Relaxed surfaces of SrCeN2 (R-3m)

Miller indices refer to the conventional cell with roughly a = 3.6 Å, c = 18.0 Å. A slab's termination, or an adsorbate's site, needn't be the most stable one. Unless it was free, the lattice is the bulk crystal's, which may come from another functional.

A (10-14) slab (6 Ce, 12 N and 6 Sr atoms), relaxed in r2SCAN:
24
Lattice="3.6377 0 0 0 7.3101 0 0 0 28.7658" pbc="T T F"
Sr 1.819 1.869 7.891
N 0 3.999 8.001
Ce 1.819 5.505 8.022
N 0 7.165 8.178
N 1.819 5.71 10.314
Ce 0 0.053 10.497
Sr 0 3.676 10.53
N 1.819 1.647 10.628
N 0 0.232 12.964
Ce 1.819 1.841 13.101
Sr 1.819 5.502 13.087
N 0 3.467 13.264
N 1.819 2.033 15.502
Ce 0 3.658 15.665
Sr 0 7.308 15.679
N 1.819 5.268 15.801
N 0 3.852 18.138
Sr 1.819 1.824 18.236
Ce 1.819 5.446 18.268
N 0 7.1 18.452
N 1.819 5.645 20.588
Ce 0 7.304 20.744
N 1.819 1.501 20.765
Sr 0 3.631 20.874

A (10-17) slab (14 Ce, 28 N and 14 Sr atoms), relaxed in r2SCAN:
56
Lattice="7.2754 0 0 -1.8189 9.4778 0 0 0 29.5004" pbc="T T F"
Sr 5.45 8.942 7.754
N -0.153 7.377 8.623
N 3.789 7.371 8.626
Ce 1.822 5.968 8.842
Ce 5.459 5.805 8.97
N 0.073 4.412 9.314
N 3.568 4.417 9.307
Sr 5.436 2.424 9.791
Sr 1.831 2.487 9.752
N -0.015 0.463 10.056
N 3.653 0.6 10.615
Ce 0.012 8.435 10.682
Ce 3.633 8.417 10.692
N 1.822 6.821 10.986
N 5.453 6.779 11.117
Sr 0.025 4.893 11.813
Sr 3.613 4.886 11.808
N 5.497 2.944 12.437
N 1.78 2.943 12.486
Ce 3.636 1.346 12.76
Ce 0 1.385 12.798
N -0.041 9.242 13.021
N 3.676 9.245 13.074
Sr 1.817 7.348 13.734
Sr 5.461 7.352 13.712
N 3.613 5.384 14.442
N 0.022 5.428 14.499
Ce 5.447 3.819 14.737
Ce 1.829 3.807 14.764
N -0.022 2.198 15.002
N 3.663 2.242 15.058
Sr 1.815 0.273 15.789
Sr 5.458 0.278 15.766
N 1.78 7.859 16.426
N 5.497 7.862 16.479
Ce 0 6.241 16.702
Ce 3.639 6.28 16.74
N 5.496 4.683 17.015
N 1.779 4.682 17.063
Sr -0.025 2.733 17.688
Sr 3.662 2.74 17.692
N 1.822 0.847 18.384
N 5.454 0.805 18.514
Ce 1.823 8.687 18.808
Ce 5.445 8.669 18.818
N 3.622 7.026 18.885
N 0.015 7.163 19.444
Sr 5.445 5.139 19.748
Sr 1.839 5.202 19.709
N -0.073 3.214 20.186
N 3.707 3.209 20.193
Ce 1.817 1.821 20.531
Ce 5.454 1.658 20.658
N 0.153 0.249 20.877
N 3.486 0.255 20.874
Sr 0.006 8.162 21.747
